Relaxed structures from a DFT study of a regular O atom near the interface of amorphous HfO2 on amorphous In2O3

They can include metastable forms and reference structures, such as a clean host or a free molecule. Learned potentials proposed many of the starting structures, and made any amorphous part.

A reaction's end (HHf40In52O158, charge +1), relaxed in r2SCAN:
251
Lattice="11 0 0 0 11 0 0 0 26.2338" pbc="T T T"
O 7.678 3.811 0.024
O 10.906 9.539 0.062
O 9.569 7.151 0.246
Hf 7.748 8.192 0.198
O 5.883 9.443 0.284
O 0.054 4.615 0.383
Hf 5.893 5.461 0.432
O 1.277 0.935 0.518
In 1.882 5.745 0.533
In 9.841 0.252 0.649
O 4.076 6.339 0.56
O 7.725 0.913 0.788
O 2.793 3.675 0.956
O 2.861 9.661 1.145
In 5.73 0.327 1.42
In 4.342 8.22 1.38
In 0.773 2.993 1.48
O 6.667 7.096 1.643
O 3.802 1.242 1.695
O 8.703 9.365 1.668
O 9.937 1.987 1.883
In 10.755 8.304 1.911
In 7.928 2.89 2.088
O 1.58 7.236 2.067
O 5.678 4.571 2.206
In 2.146 0.139 2.494
O 6.122 1.99 2.675
In 4.24 3.062 2.732
O 1.044 4.739 2.901
O 8.322 4.741 3.053
O 0.242 10.177 3.05
O 1.385 1.959 3.299
O 5.676 10.15 3.25
O 4.334 7.479 3.384
In 7.555 9.193 3.359
In 6.558 5.938 3.53
In 10.208 5.35 3.681
In 2.422 6.419 3.786
O 10.088 7.477 3.771
In 10.307 1.437 3.936
O 8.276 2.011 4.101
O 3.526 4.506 4.186
O 7.218 7.595 4.529
O 2.704 10.544 4.521
In 6.36 0.936 4.595
O 4.361 1.996 4.677
In 1.608 3.598 4.695
O 10.464 3.416 4.79
In 4.279 9.034 4.843
O 7.947 10.453 4.947
In 0.817 9.565 5.041
O 2.279 8.024 5.256
O 6.452 4.997 5.464
In 8.327 3.569 5.551
O 1.271 5.585 5.556
O 10.745 0.452 5.693
O 9.254 5.486 5.697
In 8.993 7.513 5.707
In 4.828 3.701 5.844
In 3.227 0.85 6.16
O 6.714 2.367 6.237
O 5.126 10.674 6.169
O 1.858 2.544 6.466
O 10.4 8.89 6.488
O 4.638 7.901 6.636
In 9.017 10.546 6.685
In 10.774 4.923 7.049
In 2.636 6.725 6.991
O 4.185 5.185 7.24
In 6.025 6.327 7.188
O 7.595 7.886 7.216
O 9.635 3.084 7.424
In 0.346 1.57 7.541
O 4.234 2.322 7.485
O 1.899 10.876 7.613
In 6.02 1.346 7.896
In 5.737 9.311 7.892
O 1.589 5.02 8.134
O 7.42 10.747 8.092
O 10.104 6.48 8.299
O 10.139 0.095 8.41
In 2.972 3.591 8.547
O 7.294 5.13 8.604
O 1.72 7.691 8.579
In 0.385 9.256 8.593
O 4.713 10.929 9.016
In 8.285 7.148 9.105
O 5.933 7.615 9.12
In 8.694 3.47 9.339
O 1.513 2.147 9.367
In 2.666 0.321 9.608
O 6.635 2.363 9.622
In 0.724 6.061 9.718
O 9.568 8.851 9.701
O 10.461 4.347 9.933
In 8.625 10.791 10.003
O 4.044 4.175 10.188
In 6.035 4.466 10.185
O 1.344 9.97 10.452
O 9.332 1.791 10.634
In 5.579 0.789 10.875
O 6.674 9.98 10.856
In 0.349 2.879 11.077
O 7.918 7.292 11.192
In 5.674 7.983 11.176
O 3.601 1.101 11.343
O 7.841 4.256 11.292
O 3.563 7.422 11.266
O 1.659 4.727 11.52
O 0.457 7.146 11.452
O 5.73 5.877 11.744
In 9.685 8.265 11.815
In 1.99 8.595 11.877
In 3.645 5.409 11.954
O 9.027 10.283 12.068
In 8.272 2.578 12.42
O 6.722 1.186 12.511
O 0.959 1.599 12.739
In 7.672 5.842 12.745
O 10.219 3.677 12.852
In 0.222 5.503 12.947
In 3.038 2.219 13.024
O 4.426 3.7 13.116
O 5.815 8.666 13.2
In 7.184 10.246 13.219
In 10.496 0.009 13.308
O 0.193 9.053 13.289
O 9.497 6.787 13.41
O 3.105 9.079 13.572
O 9.257 1.571 14.015
O 7.185 3.517 14.152
O 1.568 3.962 14.23
O 3.969 6.091 14.17
O 3.646 1.013 14.597
Hf 0.104 2.671 14.6
O 6.706 6.047 14.573
O 0.774 6.458 14.736
Hf 4.514 8.102 14.719
O 8.712 9.281 14.685
Hf 5.375 4.343 14.791
In 2.226 10.446 14.837
O 6.875 0.364 15.14
O 0.485 0.564 15.138
Hf 10.422 8.033 15.11
Hf 2.414 5.523 15.522
Hf 7.914 2.23 15.594
O 9.66 3.67 15.624
O 1.167 8.843 15.716
O 3.563 3.867 15.924
O 6.156 8.45 15.862
O 3.84 9.77 16.101
Hf 4.912 0.636 16.187
O 5.878 2.622 16.242
O 9.231 6.563 16.268
O 3.33 7.195 16.342
Hf 7.143 6.855 16.425
Hf 8.06 10.086 16.472
O 9.099 0.854 16.596
O 0.836 2.473 16.613
O 5.682 5.389 16.693
O 10.034 9.426 16.916
Hf 9.393 4.758 17.272
Hf 0.037 0.776 17.401
O 8.024 3.26 17.448
O 1.721 5.088 17.38
Hf 2.25 8.537 17.364
O 6.252 10.743 17.477
O 3.62 1.211 17.597
Hf 2.538 3.132 17.631
O 7.824 8.39 17.781
O 1.509 10.437 17.84
Hf 6.218 4.007 17.975
O 7.647 5.637 18.217
O 0.651 7.5 18.152
O 4.359 3.505 18.527
O 10.579 4.476 18.81
Hf 9.898 8.638 18.8
O 1.435 1.669 18.949
O 8.466 10.384 18.875
O 10.028 1.573 19.058
Hf 6.561 9.692 19.121
O 3.106 8.985 19.219
Hf 2.852 0.163 19.312
Hf 1.181 5.827 19.373
O 5.824 7.86 19.404
O 2.061 3.887 19.634
O 3.19 6.112 19.689
O 4.886 10.753 19.768
O 9.101 7.151 19.894
O 6.126 4.5 20.027
Hf 0.194 2.936 20.145
Hf 7.157 6.402 20.165
O 10.537 9.892 20.232
Hf 8.876 0.64 20.456
Hf 4.027 3.854 20.476
Hf 4.025 7.631 20.502
O 7.166 1.862 20.586
O 3.632 1.791 20.662
O 0.558 7.388 20.692
O 7.078 10.328 21.089
O 0.236 4.912 21.219
O 1.985 10.755 21.217
Hf 5.454 0.917 21.286
O 9.546 2.507 21.37
O 8.349 5.16 21.368
O 5.481 6.548 21.478
Hf 0.858 9.1 21.7
Hf 9.883 6.539 21.839
Hf 7.378 3.51 21.881
O 1.076 2.496 22.021
O 7.777 7.613 21.956
O 2.829 8.076 22.042
O 5.278 2.965 22.071
O 3.102 4.696 22.073
O 9.284 0.123 22.378
O 10.022 8.524 22.617
O 4.425 0.08 22.73
Hf 2.439 1.054 22.816
Hf 8.021 9.549 22.891
Hf 1.238 4.451 23.064
Hf 10.193 1.787 23.307
O 0.634 6.46 23.266
Hf 6.469 6.76 23.332
O 6.419 4.704 23.381
O 8.092 2.662 23.509
Hf 4.373 4.354 23.648
O 6.129 8.775 23.594
O 0.771 0.607 23.772
O 1.183 9.029 23.786
O 6.965 0.12 23.911
O 2.991 2.746 23.941
O 9.203 6.295 23.888
O 4.527 6.399 23.876
O 10.647 3.678 24.015
Hf 2.656 7.288 23.964
Hf 5.066 10.271 24.528
O 2.459 5.221 24.571
O 3.103 0.216 24.744
Hf 10.486 7.867 24.652
O 8.651 9.007 24.788
O 3.605 8.793 24.955
O 9.396 1.238 25.111
Hf 7.39 1.692 25.137
In 9.386 4.82 25.402
O 6.92 6.648 25.375
O 5.373 1.14 25.626
O 1.355 7.496 25.63
Hf 1.834 9.892 25.604
O 4.803 3.975 25.68
In 3.222 1.905 25.966
H 3.952 4.061 26.229

A reaction's end (HHf40In52O158, charge +1), relaxed in HSE06:
251
Lattice="11 0 0 0 11 0 0 0 26.2338" pbc="T T T"
O 10.87 9.478 0.047
Hf 5.411 5.574 0.314
Hf 7.657 8.112 0.261
O 5.754 9.464 0.287
O 9.464 7.213 0.356
O 1.023 0.825 0.525
O 2.424 3.773 0.53
In 9.76 0.176 0.633
O 10.732 4.594 0.647
O 3.701 6.49 0.569
O 7.699 0.782 0.699
In 1.538 5.805 0.916
O 2.805 9.836 1.09
In 0.685 2.827 1.222
In 5.703 0.353 1.393
In 4.173 8.332 1.432
O 3.766 1.446 1.604
O 6.369 7.165 1.627
O 8.588 9.344 1.73
O 9.863 1.911 1.871
In 7.96 2.88 2.016
In 10.627 8.435 1.99
O 5.511 4.635 2.068
O 1.485 7.527 2.167
In 2.093 0.227 2.454
O 6.172 2.004 2.629
In 4.317 3.061 2.811
O 8.248 4.764 2.909
O 1.12 5.012 2.92
O 0.163 10.296 3.119
O 1.361 2.089 3.153
O 5.596 10.252 3.253
In 6.535 5.913 3.417
O 4.141 7.638 3.426
In 7.403 9.235 3.391
In 10.123 5.333 3.53
O 10.041 7.43 3.757
In 10.309 1.491 3.902
In 2.282 6.63 3.885
O 8.281 2.095 4.13
O 3.546 4.486 4.191
O 7.192 7.557 4.451
O 2.649 10.668 4.497
In 6.391 1.007 4.605
O 10.493 3.501 4.648
In 1.613 3.68 4.613
O 4.447 2.01 4.701
In 4.184 9.135 4.901
O 7.875 10.485 4.96
In 0.783 9.715 5.095
O 6.437 5.017 5.4
O 2.204 8.176 5.389
In 8.331 3.603 5.592
O 9.271 5.49 5.645
O 1.371 5.639 5.611
In 8.973 7.517 5.633
O 10.674 0.547 5.701
In 4.814 3.758 5.86
In 3.215 0.925 6.16
O 5.057 10.697 6.197
O 6.726 2.403 6.283
O 1.817 2.562 6.364
O 10.331 8.943 6.448
O 4.623 7.942 6.649
In 8.98 10.583 6.681
In 10.809 5.003 7
In 6.039 6.371 7.146
In 2.666 6.784 7.05
O 7.606 7.856 7.162
O 4.214 5.245 7.259
O 9.682 3.17 7.414
In 0.346 1.62 7.532
O 4.207 2.389 7.483
O 1.88 10.938 7.61
In 5.996 1.399 7.921
In 5.697 9.368 7.906
O 7.391 10.777 8.078
O 1.591 5.044 8.158
O 10.088 6.463 8.306
O 10.125 0.138 8.393
In 2.984 3.648 8.59
O 7.299 5.153 8.61
O 1.67 7.722 8.586
In 0.381 9.317 8.597
O 4.698 10.989 9.024
In 8.285 7.191 9.074
O 5.97 7.685 9.103
O 1.52 2.191 9.359
In 8.726 3.527 9.351
In 2.665 0.377 9.619
O 6.622 2.389 9.638
In 0.693 6.083 9.715
O 9.575 8.884 9.684
O 10.467 4.375 10.004
In 8.619 10.816 10.003
O 4.075 4.221 10.194
In 6.062 4.489 10.189
O 1.385 9.991 10.437
O 9.326 1.823 10.619
O 6.678 10.018 10.829
In 5.587 0.819 10.898
In 0.37 2.901 11.102
O 7.948 7.314 11.164
In 5.692 8.009 11.161
O 3.615 1.152 11.348
O 7.847 4.266 11.32
O 3.591 7.436 11.256
O 0.474 7.167 11.444
O 1.684 4.749 11.547
O 5.755 5.912 11.722
In 9.706 8.277 11.803
In 2.015 8.6 11.848
In 3.674 5.426 11.963
O 9.047 10.284 12.059
In 8.294 2.586 12.434
O 6.767 1.172 12.509
O 0.973 1.597 12.729
In 7.682 5.886 12.723
O 10.251 3.683 12.878
In 0.236 5.513 12.941
In 3.055 2.231 13.061
O 4.451 3.703 13.116
O 5.835 8.685 13.18
In 7.213 10.245 13.224
In 10.511 -0.001 13.312
O 0.209 9.056 13.288
O 9.517 6.792 13.384
O 3.115 9.077 13.542
O 9.29 1.561 14.009
O 7.205 3.448 14.177
O 1.618 3.92 14.236
O 3.984 6.086 14.157
O 3.655 1.001 14.611
Hf 0.135 2.655 14.6
O 6.744 5.987 14.562
O 0.787 6.425 14.738
Hf 4.52 8.095 14.704
O 8.739 9.27 14.679
Hf 5.421 4.306 14.795
In 2.254 10.418 14.828
O 0.523 0.542 15.125
Hf 10.445 8.021 15.111
O 6.906 0.334 15.153
Hf 2.445 5.498 15.513
Hf 7.95 2.186 15.612
O 9.69 3.619 15.654
O 1.198 8.828 15.724
O 6.171 8.392 15.83
O 3.611 3.853 15.933
O 3.866 9.744 16.074
Hf 4.94 0.606 16.195
O 5.913 2.584 16.267
O 9.234 6.516 16.265
O 3.341 7.184 16.32
Hf 7.156 6.816 16.431
Hf 8.088 10.047 16.48
O 9.15 0.802 16.587
O 0.902 2.436 16.605
O 5.723 5.336 16.691
O 10.042 9.336 16.908
Hf 9.397 4.725 17.279
Hf 0.101 0.743 17.378
O 1.769 5.051 17.375
Hf 2.272 8.511 17.38
O 8.046 3.22 17.467
O 6.256 10.685 17.476
O 3.673 1.15 17.631
Hf 2.587 3.109 17.627
O 7.821 8.345 17.764
O 1.528 10.396 17.881
Hf 6.252 3.97 17.992
O 0.668 7.469 18.15
O 7.65 5.599 18.253
O 4.411 3.424 18.557
O 10.624 4.419 18.767
Hf 9.908 8.587 18.817
O 8.486 10.335 18.831
O 1.511 1.649 18.944
O 10.094 1.498 19.037
Hf 6.574 9.635 19.116
O 3.184 9.014 19.2
Hf 2.931 0.124 19.363
Hf 1.216 5.8 19.352
O 5.84 7.809 19.432
O 2.139 3.863 19.637
O 3.141 6.251 19.615
O 9.042 7.175 19.936
O 4.978 10.694 19.913
Hf 0.238 2.882 20.094
O 6.149 4.427 20.09
Hf 7.146 6.359 20.237
O 10.498 9.842 20.275
Hf 8.966 0.529 20.436
Hf 4.094 3.633 20.509
Hf 4.013 7.657 20.546
O 7.232 1.738 20.614
O 0.5 7.373 20.671
O 3.676 1.668 20.802
O 7.195 10.18 21.068
O 0.271 4.839 21.162
O 1.938 10.684 21.211
O 9.61 2.415 21.343
O 8.457 5.087 21.293
Hf 5.651 0.72 21.536
O 5.458 6.606 21.541
Hf 7.487 3.437 21.824
Hf 0.846 9.039 21.764
Hf 9.918 6.485 21.858
O 1.092 2.407 21.973
O 3.224 4.682 22
O 5.41 2.815 22.144
O 7.803 7.514 22.06
O 2.783 8.035 22.106
O 9.335 0.053 22.393
O 10.013 8.453 22.684
O 4.275 10.875 22.728
Hf 2.513 1.012 22.78
Hf 1.32 4.351 22.916
Hf 8.039 9.501 22.898
O 0.756 6.353 23.142
O 6.509 4.751 23.198
Hf 10.252 1.713 23.282
Hf 6.425 6.782 23.397
O 6.783 0.264 23.523
O 8.258 2.723 23.509
Hf 4.523 4.298 23.57
O 6.125 8.799 23.64
O 0.852 0.512 23.803
O 3.069 2.752 23.756
O 1.117 8.935 23.897
O 9.316 6.201 23.963
O 4.523 6.346 24.037
O 10.845 3.562 24.066
Hf 2.574 7.255 24.078
O 2.511 5.067 24.507
Hf 5.005 10.261 24.558
O 3.157 0.422 24.848
Hf 10.416 7.838 24.763
O 8.531 8.964 24.828
O 3.457 8.887 24.943
O 9.387 1.05 25.012
Hf 7.452 1.689 25.088
H 2.448 4.532 25.35
In 9.401 4.62 25.303
O 6.839 6.541 25.433
O 4.957 3.895 25.513
Hf 1.739 10.156 25.523
O 5.48 1.102 25.583
O 1.169 7.15 25.619
In 3.581 2.229 25.851
O 7.875 3.468 26.156

A reaction's end (HHf40In52O158, charge +1), relaxed in HSE06:
251
Lattice="11 0 0 0 11 0 0 0 26.2338" pbc="T T T"
O 10.861 9.483 0.048
Hf 5.38 5.58 0.293
Hf 7.658 8.104 0.258
O 5.76 9.447 0.285
O 2.379 3.755 0.366
O 9.472 7.206 0.35
O 1.023 0.83 0.515
In 9.749 0.169 0.616
O 10.747 4.607 0.621
O 3.66 6.466 0.641
O 7.698 0.756 0.682
In 1.502 5.885 0.917
O 2.825 9.853 1.093
In 0.63 2.814 1.173
In 5.715 0.33 1.389
In 4.18 8.332 1.444
O 3.771 1.488 1.592
O 6.338 7.18 1.635
O 8.574 9.327 1.742
O 9.84 1.903 1.863
In 7.954 2.892 2.01
O 5.534 4.617 2.045
In 10.6 8.461 1.999
O 1.462 7.586 2.189
In 2.091 0.244 2.44
O 6.198 1.97 2.632
In 4.376 3.045 2.838
O 8.264 4.777 2.883
O 1.148 5.041 2.888
O 1.365 2.128 3.09
O 0.15 10.332 3.125
O 5.584 10.241 3.252
In 6.54 5.904 3.403
O 4.125 7.646 3.442
In 7.381 9.215 3.397
In 10.134 5.337 3.528
O 10.045 7.43 3.765
In 10.312 1.498 3.892
In 2.263 6.669 3.888
O 8.289 2.112 4.141
O 3.572 4.463 4.192
O 7.194 7.537 4.457
O 2.643 10.689 4.487
In 6.412 0.999 4.619
O 10.517 3.51 4.621
In 1.632 3.687 4.589
O 4.476 1.995 4.713
In 4.174 9.145 4.908
O 7.878 10.476 4.954
In 0.78 9.739 5.099
O 6.449 5.004 5.394
O 2.196 8.2 5.406
In 8.334 3.606 5.608
O 9.285 5.486 5.642
O 1.387 5.644 5.598
In 8.98 7.515 5.637
O 10.667 0.562 5.7
In 4.823 3.753 5.872
In 3.219 0.926 6.164
O 5.055 10.69 6.202
O 6.737 2.396 6.3
O 1.819 2.559 6.339
O 10.33 8.952 6.447
O 4.622 7.939 6.651
In 8.98 10.588 6.683
In 10.822 5.005 6.998
In 6.046 6.371 7.143
In 2.677 6.79 7.053
O 7.611 7.85 7.163
O 4.225 5.245 7.262
O 9.69 3.175 7.407
In 0.352 1.624 7.528
O 4.205 2.389 7.488
O 1.88 10.942 7.606
In 5.995 1.397 7.934
In 5.694 9.366 7.915
O 7.389 10.774 8.076
O 1.601 5.048 8.151
O 10.095 6.465 8.302
O 10.127 0.141 8.393
In 2.989 3.651 8.6
O 7.306 5.148 8.608
O 1.673 7.723 8.587
In 0.38 9.316 8.598
O 4.695 10.987 9.027
In 8.291 7.189 9.076
O 5.973 7.679 9.103
O 1.523 2.195 9.355
In 8.73 3.527 9.352
In 2.663 0.378 9.622
O 6.62 2.388 9.648
In 0.701 6.083 9.716
O 9.576 8.885 9.684
O 10.476 4.371 9.994
In 8.62 10.816 10.005
O 4.08 4.227 10.198
In 6.067 4.491 10.193
O 1.386 9.989 10.436
O 9.326 1.825 10.617
O 6.678 10.017 10.82
In 5.585 0.815 10.908
In 0.37 2.901 11.106
O 7.951 7.312 11.164
In 5.694 8.009 11.163
O 3.614 1.157 11.348
O 7.853 4.267 11.32
O 3.592 7.436 11.256
O 0.474 7.168 11.443
O 1.685 4.753 11.542
O 5.758 5.913 11.725
In 9.708 8.277 11.807
In 2.015 8.601 11.852
In 3.677 5.428 11.971
O 9.049 10.283 12.06
In 8.294 2.586 12.437
O 6.773 1.165 12.511
O 0.972 1.597 12.728
In 7.685 5.886 12.727
O 10.252 3.684 12.877
In 0.239 5.513 12.944
In 3.053 2.231 13.068
O 4.451 3.702 13.117
O 5.835 8.687 13.18
In 7.217 10.241 13.234
O 0.211 9.055 13.29
In 10.51 10.997 13.319
O 9.518 6.792 13.386
O 3.115 9.078 13.544
O 9.292 1.562 14.011
O 7.205 3.442 14.178
O 1.618 3.92 14.233
O 3.984 6.087 14.159
O 3.656 0.997 14.611
Hf 0.134 2.654 14.604
O 6.745 5.981 14.564
O 0.788 6.424 14.74
Hf 4.519 8.095 14.709
O 8.742 9.273 14.678
Hf 5.42 4.302 14.798
In 2.254 10.414 14.837
O 0.525 0.542 15.127
Hf 10.446 8.02 15.118
O 6.909 0.334 15.156
Hf 2.444 5.497 15.519
Hf 7.951 2.185 15.616
O 9.69 3.618 15.659
O 1.199 8.823 15.732
O 6.173 8.387 15.827
O 3.609 3.853 15.935
O 3.869 9.742 16.077
Hf 4.938 0.605 16.198
O 5.912 2.583 16.267
O 9.233 6.513 16.269
O 3.34 7.183 16.324
Hf 7.156 6.811 16.434
Hf 8.088 10.048 16.484
O 9.155 0.8 16.589
O 0.903 2.437 16.607
O 5.72 5.333 16.693
O 10.036 9.321 16.906
Hf 9.396 4.722 17.289
Hf 0.105 0.749 17.389
O 1.763 5.05 17.377
Hf 2.27 8.504 17.394
O 8.044 3.216 17.472
O 6.256 10.682 17.475
O 3.668 1.145 17.63
Hf 2.585 3.11 17.635
O 7.812 8.341 17.769
O 1.525 10.392 17.885
Hf 6.247 3.966 17.995
O 0.665 7.468 18.158
O 7.645 5.594 18.254
O 4.411 3.411 18.562
O 10.621 4.418 18.779
Hf 9.902 8.582 18.817
O 8.484 10.336 18.827
O 1.511 1.648 18.949
O 10.098 1.503 19.043
Hf 6.571 9.633 19.117
O 3.181 9.01 19.215
Hf 2.93 0.12 19.366
Hf 1.214 5.798 19.365
O 5.834 7.807 19.447
O 2.138 3.863 19.636
O 3.14 6.255 19.609
O 9.043 7.157 19.925
O 4.978 10.701 19.904
Hf 0.245 2.887 20.111
O 6.142 4.428 20.091
Hf 7.136 6.357 20.238
O 10.49 9.838 20.274
Hf 8.964 0.534 20.433
Hf 4.097 3.617 20.52
O 7.229 1.736 20.615
Hf 4.013 7.644 20.561
O 0.497 7.373 20.681
O 3.659 1.653 20.81
O 7.192 10.178 21.064
O 0.275 4.857 21.173
O 1.932 10.677 21.214
O 9.611 2.417 21.343
O 8.433 5.086 21.308
Hf 5.643 0.716 21.535
O 5.456 6.597 21.573
Hf 7.46 3.434 21.83
Hf 9.897 6.489 21.849
Hf 0.837 9.038 21.766
O 1.091 2.418 21.998
O 3.212 4.67 21.979
O 7.798 7.524 22.034
O 5.396 2.802 22.136
O 2.772 7.996 22.116
O 9.33 0.059 22.39
O 9.995 8.464 22.678
O 4.275 10.851 22.721
Hf 2.508 1.006 22.779
Hf 8.034 9.502 22.89
Hf 1.311 4.389 22.968
O 6.477 4.723 23.218
O 0.645 6.379 23.2
Hf 10.258 1.72 23.272
Hf 6.485 6.742 23.415
O 6.783 0.25 23.514
O 8.251 2.717 23.504
Hf 4.458 4.335 23.597
O 6.139 8.767 23.65
O 0.848 0.509 23.804
O 3.077 2.736 23.778
O 1.113 8.936 23.885
O 9.21 6.215 23.952
O 10.82 3.568 24.082
O 4.577 6.355 24.133
Hf 2.574 7.221 24.079
O 2.504 5.119 24.452
Hf 5.004 10.215 24.545
Hf 10.408 7.826 24.739
O 3.155 0.382 24.832
O 8.53 8.961 24.83
O 9.39 1.051 25.004
O 3.461 8.858 24.962
Hf 7.456 1.671 25.072
In 9.369 4.633 25.292
O 4.946 3.878 25.535
O 6.864 6.511 25.466
Hf 1.737 10.125 25.518
O 5.49 1.059 25.578
O 1.174 7.213 25.631
H 2.342 4.218 25.695
In 3.644 2.165 25.816
O 7.882 3.447 26.153
